Relaxed structures: Fm-3m Rh(110) on Cmcm InBr(110)

3 cells of Rh(110) on 1 of InBr(110), with [1-1-2] along [001]; the film is strained by −1.0% and −2.3% in the plane and +1.4% along its normal. The learned potential PET-MAD placed the film on the substrate, for up to three pairs of terminations. DFT then relaxed up to 6 Å on each side of the interface, with the rest of the substrate held and the rest of the film rigid, and the same atoms of each slab alone.

The interface (12 Br, 12 In and 27 Rh atoms), relaxed in r2SCAN+rVV10:
51
Lattice="4.5398 0 0 0 6.509 0 0 0 50.4" pbc="T T F"
Br 1.123 2.601 7.133
In 1.128 6.478 8.27
In 3.406 3.89 8.788
Br 3.399 1.107 10.056
Br 1.125 4.267 11.345
In 1.135 1.476 12.406
In 3.405 5.611 13.28
Br 3.405 2.81 14.312
Br 1.135 5.832 15.596
In 1.135 3.031 16.628
In 3.405 0.657 17.502
Br 3.405 4.365 18.534
Br 1.135 0.878 19.818
In 1.135 4.586 20.85
In 3.405 2.212 21.724
Br 3.405 5.92 22.756
Br 1.135 2.433 24.04
In 1.135 6.141 25.072
In 3.405 3.767 25.946
Br 3.415 0.921 26.963
Br 1.151 3.968 28.197
In 1.273 1.229 29.05
Br 3.372 2.473 30.761
In 1.003 5.558 31.097
Rh 0.234 1.327 32.586
Rh 1.833 3.433 32.589
Rh 3.295 5.644 32.607
Rh 2.538 1.292 33.932
Rh 4.063 3.476 33.944
Rh 1.026 5.641 33.925
Rh 0.274 1.3 35.269
Rh 1.785 3.46 35.271
Rh 3.298 5.633 35.288
Rh 2.538 1.294 36.648
Rh 1.03 5.636 36.643
Rh 4.06 3.468 36.651
Rh 0.273 1.297 37.992
Rh 1.786 3.466 37.992
Rh 3.299 5.636 37.992
Rh 2.542 1.296 39.299
Rh 4.056 3.466 39.299
Rh 1.029 5.635 39.299
Rh 0.273 1.297 40.681
Rh 1.787 3.466 40.681
Rh 3.3 5.636 40.681
Rh 2.543 1.294 42.053
Rh 4.056 3.464 42.053
Rh 1.029 5.633 42.053
Rh 0.274 1.293 43.287
Rh 1.788 3.463 43.287
Rh 3.301 5.632 43.287

The slab of Cmcm InBr(110) alone (12 Br and 12 In atoms), relaxed in r2SCAN+rVV10:
24
Lattice="4.5398 0 0 0 6.509 0 0 0 38.4" pbc="T T F"
Br 1.123 2.601 7.167
In 1.128 6.478 8.304
In 3.406 3.89 8.822
Br 3.399 1.107 10.09
Br 1.125 4.267 11.379
In 1.135 1.476 12.44
In 3.405 5.611 13.314
Br 3.405 2.81 14.346
Br 1.135 5.832 15.63
In 1.135 3.031 16.662
In 3.405 0.657 17.536
Br 3.405 4.365 18.568
Br 1.135 0.878 19.852
In 1.135 4.586 20.884
In 3.405 2.212 21.758
Br 3.405 5.92 22.79
Br 1.135 2.433 24.074
In 1.135 6.141 25.106
In 3.405 3.767 25.98
Br 3.403 0.993 27.059
Br 1.135 4.101 28.299
In 1.138 1.34 29.575
In 3.407 5.287 30.068
Br 3.406 2.657 31.181

The strained slab of Fm-3m Rh(110) alone (27 Rh atoms), relaxed in r2SCAN+rVV10:
27
Lattice="4.5398 0 0 0 6.509 0 0 0 24" pbc="T T F"
Rh 0.277 1.289 6.693
Rh 1.79 3.459 6.693
Rh 3.303 5.629 6.693
Rh 2.545 1.29 7.93
Rh 4.058 3.46 7.93
Rh 1.031 5.63 7.93
Rh 0.275 1.293 9.297
Rh 1.788 3.462 9.297
Rh 3.302 5.632 9.297
Rh 2.544 1.292 10.678
Rh 4.058 3.462 10.678
Rh 1.031 5.632 10.678
Rh 0.275 1.293 12.012
Rh 1.788 3.463 12.012
Rh 3.301 5.632 12.012
Rh 2.544 1.292 13.319
Rh 4.058 3.462 13.319
Rh 1.031 5.632 13.319
Rh 0.275 1.293 14.7
Rh 1.789 3.463 14.7
Rh 3.302 5.632 14.7
Rh 2.545 1.291 16.073
Rh 4.058 3.46 16.073
Rh 1.031 5.63 16.073
Rh 0.276 1.289 17.307
Rh 1.79 3.459 17.307
Rh 3.303 5.629 17.307

The interface (12 Br, 12 In and 27 Rh atoms), relaxed in r2SCAN+rVV10:
51
Lattice="4.5398 0 0 0 6.509 0 0 0 50.4" pbc="T T F"
In 3.4 2.464 6.965
Br 3.4 6.161 7.832
Br 1.133 2.763 9.027
In 1.149 6.324 9.964
In 3.414 4.05 11.202
Br 3.405 1.255 12.107
Br 1.135 4.277 13.392
In 1.135 1.476 14.423
In 3.405 5.611 15.297
Br 3.405 2.81 16.329
Br 1.135 5.832 17.614
In 1.135 3.031 18.645
In 3.405 0.657 19.519
Br 3.405 4.365 20.551
Br 1.135 0.878 21.836
In 1.135 4.586 22.867
In 3.405 2.212 23.741
Br 3.405 5.92 24.773
Br 1.131 2.47 26.061
In 1.152 6.108 26.914
In 3.463 3.932 28.381
Br 3.406 1.003 28.673
Br 1.122 3.851 30.751
In 3.374 0.59 31.342
Rh 2.571 2.817 32.709
Rh 4.194 4.892 32.695
Rh 1.111 0.602 32.792
Rh 3.382 0.599 34.106
Rh 0.349 2.765 34.07
Rh 1.873 4.949 34.071
Rh 2.623 2.779 35.4
Rh 4.142 4.931 35.403
Rh 1.112 0.601 35.453
Rh 3.382 0.601 36.79
Rh 0.348 2.773 36.791
Rh 1.876 4.939 36.79
Rh 1.112 0.601 38.137
Rh 2.625 2.771 38.137
Rh 4.138 4.941 38.137
Rh 3.381 0.601 39.444
Rh 0.355 2.77 39.444
Rh 1.868 4.94 39.444
Rh 1.113 0.601 40.825
Rh 2.626 2.771 40.825
Rh 4.139 4.941 40.825
Rh 3.382 0.599 42.198
Rh 0.355 2.768 42.198
Rh 1.869 4.938 42.198
Rh 1.114 0.598 43.432
Rh 2.627 2.767 43.432
Rh 4.14 4.937 43.432

The slab of Cmcm InBr(110) alone (12 Br and 12 In atoms), relaxed in r2SCAN+rVV10:
24
Lattice="4.5398 0 0 0 6.509 0 0 0 38.4" pbc="T T F"
In 3.4 2.464 7.08
Br 3.4 6.161 7.946
Br 1.133 2.763 9.141
In 1.149 6.324 10.078
In 3.414 4.05 11.316
Br 3.405 1.255 12.221
Br 1.135 4.277 13.506
In 1.135 1.476 14.537
In 3.405 5.611 15.412
Br 3.405 2.81 16.443
Br 1.135 5.832 17.728
In 1.135 3.031 18.759
In 3.405 0.657 19.634
Br 3.405 4.365 20.665
Br 1.135 0.878 21.95
In 1.135 4.586 22.981
In 3.405 2.212 23.855
Br 3.405 5.92 24.887
Br 1.135 2.448 26.177
In 1.134 6.152 27.084
In 3.402 3.908 28.313
Br 3.405 0.96 29.235
Br 1.132 4.037 30.437
In 1.136 1.211 31.265
